Relaxed structures: P-3m1 ZrS2(0001) on Pmmn CrSBr(001)

6 cells of ZrS2(0001) on 4 of CrSBr(001), with [11-20] along [100]; the film is strained by −0.7% and −4.2% in the plane and +2.9% along its normal. The learned potential PET-MAD placed the film on the substrate, for up to three pairs of terminations. DFT then relaxed up to 6 Å on each side of the interface, with the rest of the substrate held and the rest of the film rigid, and the same atoms of each slab alone.

The interface (24 Br, 24 Cr, 72 S and 24 Zr atoms), relaxed in r2SCAN+rVV10:
144
Lattice="3.5253 0 0 0 18.9838 0 0 0 60.48" pbc="T T F"
Br 0 2.373 7.423
Br 0 7.119 7.423
Br 0 11.865 7.423
Br 0 16.611 7.423
Cr 1.763 2.373 9.2
Cr 1.763 7.119 9.2
Cr 1.763 11.865 9.2
Cr 1.763 16.611 9.2
S 1.763 0 9.604
S 1.763 4.746 9.604
S 1.763 9.492 9.604
S 1.763 14.238 9.604
S 0 2.373 10.812
S 0 7.119 10.812
S 0 11.865 10.812
S 0 16.611 10.812
Cr 0 0 11.217
Cr 0 4.746 11.217
Cr 0 9.492 11.217
Cr 0 14.238 11.217
Br 1.763 0 12.994
Br 1.763 4.746 12.994
Br 1.763 9.492 12.994
Br 1.763 14.238 12.994
Br 0 2.373 15.396
Br 0 7.119 15.396
Br 0 11.865 15.396
Br 0 16.611 15.396
Cr 1.763 2.373 17.174
Cr 1.763 7.119 17.174
Cr 1.763 11.865 17.174
Cr 1.763 16.611 17.174
S 1.763 0 17.578
S 1.763 4.746 17.578
S 1.763 9.492 17.578
S 1.763 14.238 17.578
S 0 2.373 18.786
S 0 7.119 18.786
S 0 11.865 18.786
S 0 16.611 18.786
Cr 0 0 19.19
Cr 0 4.746 19.19
Cr 0 9.492 19.19
Cr 0 14.238 19.19
Br 1.763 0 20.968
Br 1.763 4.746 20.968
Br 1.763 9.492 20.968
Br 1.763 14.238 20.968
Br 0 2.373 23.37
Br 0 7.119 23.37
Br 0 11.865 23.37
Br 0 16.611 23.37
Cr 1.763 2.373 25.148
Cr 1.763 7.119 25.148
Cr 1.762 11.865 25.149
Cr 1.762 16.611 25.148
S 1.763 -0.001 25.555
S 1.765 4.747 25.552
S 1.762 9.491 25.556
S 1.76 14.238 25.554
S 0.002 2.373 26.759
S 0.001 7.119 26.76
S 3.523 11.865 26.76
S 3.525 16.611 26.761
Cr 0.001 0.001 27.168
Cr 0.004 4.745 27.164
Cr 3.524 9.493 27.168
Cr 3.522 14.237 27.166
Br 1.777 4.74 28.946
Br 1.748 14.233 28.949
Br 1.77 0.007 28.953
Br 1.755 9.496 28.953
S 2.701 2.037 32.24
S 0.948 11.527 32.238
S 0.93 5.191 32.285
S 2.71 8.337 32.261
S 2.719 14.684 32.277
S 0.939 17.828 32.262
Zr 0.937 0.949 33.714
Zr 2.711 10.443 33.715
Zr 0.952 13.606 33.749
Zr 2.697 4.113 33.757
Zr 0.943 7.281 33.758
Zr 2.705 16.771 33.758
S 0.935 3.028 35.224
S 2.704 6.208 35.239
S 0.947 9.387 35.212
S 2.714 12.524 35.22
S 0.945 15.697 35.237
S 2.702 18.877 35.211
S 2.708 1.975 38.173
S 0.946 5.139 38.173
S 2.708 8.303 38.173
S 0.946 11.467 38.173
S 2.708 14.631 38.173
S 0.946 17.795 38.173
Zr 0.947 0.907 39.657
Zr 2.71 4.071 39.657
Zr 0.947 7.235 39.657
Zr 2.71 10.399 39.657
Zr 0.947 13.563 39.657
Zr 2.71 16.727 39.657
S 0.945 3 41.14
S 2.707 6.164 41.14
S 0.945 9.328 41.14
S 2.707 12.492 41.14
S 0.945 15.656 41.14
S 2.707 18.82 41.14
S 2.708 1.975 44.201
S 0.946 5.139 44.201
S 2.708 8.303 44.201
S 0.946 11.467 44.201
S 2.708 14.631 44.201
S 0.946 17.795 44.201
Zr 0.947 0.907 45.685
Zr 2.71 4.071 45.685
Zr 0.947 7.235 45.685
Zr 2.71 10.399 45.685
Zr 0.947 13.563 45.685
Zr 2.71 16.727 45.685
S 0.945 3 47.168
S 2.707 6.164 47.168
S 0.945 9.328 47.168
S 2.707 12.492 47.168
S 0.945 15.656 47.168
S 2.707 18.82 47.168
S 2.707 1.932 50.118
S 0.945 5.096 50.118
S 2.707 8.26 50.118
S 0.945 11.424 50.118
S 2.707 14.588 50.118
S 0.945 17.752 50.118
Zr 0.944 0.856 51.595
Zr 2.707 4.02 51.595
Zr 0.944 7.184 51.595
Zr 2.707 10.348 51.595
Zr 0.944 13.512 51.595
Zr 2.707 16.676 51.595
S 0.946 2.953 53.078
S 2.708 6.117 53.078
S 0.946 9.281 53.078
S 2.708 12.445 53.078
S 0.946 15.609 53.078
S 2.708 18.773 53.078

The strained slab of P-3m1 ZrS2(0001) alone (48 S and 24 Zr atoms), relaxed in r2SCAN+rVV10:
72
Lattice="3.5253 0 0 0 18.9838 0 0 0 34.56" pbc="T T F"
S 2.709 2.031 6.87
S 0.946 5.194 6.872
S 2.709 8.358 6.871
S 0.946 11.522 6.871
S 2.709 14.686 6.87
S 0.946 17.85 6.87
Zr 0.946 0.956 8.351
Zr 2.708 4.119 8.353
Zr 0.946 7.283 8.352
Zr 2.708 10.447 8.352
Zr 0.946 13.611 8.35
Zr 2.709 16.776 8.351
S 0.946 3.049 9.834
S 2.709 6.213 9.834
S 0.946 9.377 9.834
S 2.709 12.542 9.832
S 0.946 15.706 9.832
S 2.709 18.87 9.832
S 2.71 1.982 12.77
S 0.947 5.146 12.77
S 2.71 8.31 12.77
S 0.947 11.474 12.77
S 2.71 14.638 12.77
S 0.947 17.802 12.77
Zr 0.949 0.914 14.254
Zr 2.711 4.078 14.254
Zr 0.949 7.242 14.254
Zr 2.711 10.406 14.254
Zr 0.949 13.57 14.254
Zr 2.711 16.734 14.254
S 0.947 3.007 15.737
S 2.709 6.171 15.737
S 0.947 9.335 15.737
S 2.709 12.499 15.737
S 0.947 15.663 15.737
S 2.709 18.827 15.737
S 2.71 1.982 18.798
S 0.947 5.146 18.798
S 2.71 8.31 18.798
S 0.947 11.474 18.798
S 2.71 14.638 18.798
S 0.947 17.802 18.798
Zr 0.949 0.914 20.282
Zr 2.711 4.078 20.282
Zr 0.949 7.242 20.282
Zr 2.711 10.406 20.282
Zr 0.949 13.57 20.282
Zr 2.711 16.734 20.282
S 0.947 3.007 21.765
S 2.709 6.171 21.765
S 0.947 9.335 21.765
S 2.709 12.499 21.765
S 0.947 15.663 21.765
S 2.709 18.827 21.765
S 2.709 1.939 24.715
S 0.947 5.103 24.715
S 2.709 8.267 24.715
S 0.947 11.431 24.715
S 2.709 14.595 24.715
S 0.947 17.759 24.715
Zr 0.946 0.863 26.192
Zr 2.708 4.027 26.192
Zr 0.946 7.191 26.192
Zr 2.708 10.355 26.192
Zr 0.946 13.519 26.192
Zr 2.708 16.683 26.192
S 0.948 2.96 27.675
S 2.71 6.124 27.675
S 0.948 9.288 27.675
S 2.71 12.452 27.675
S 0.948 15.616 27.675
S 2.71 18.78 27.675
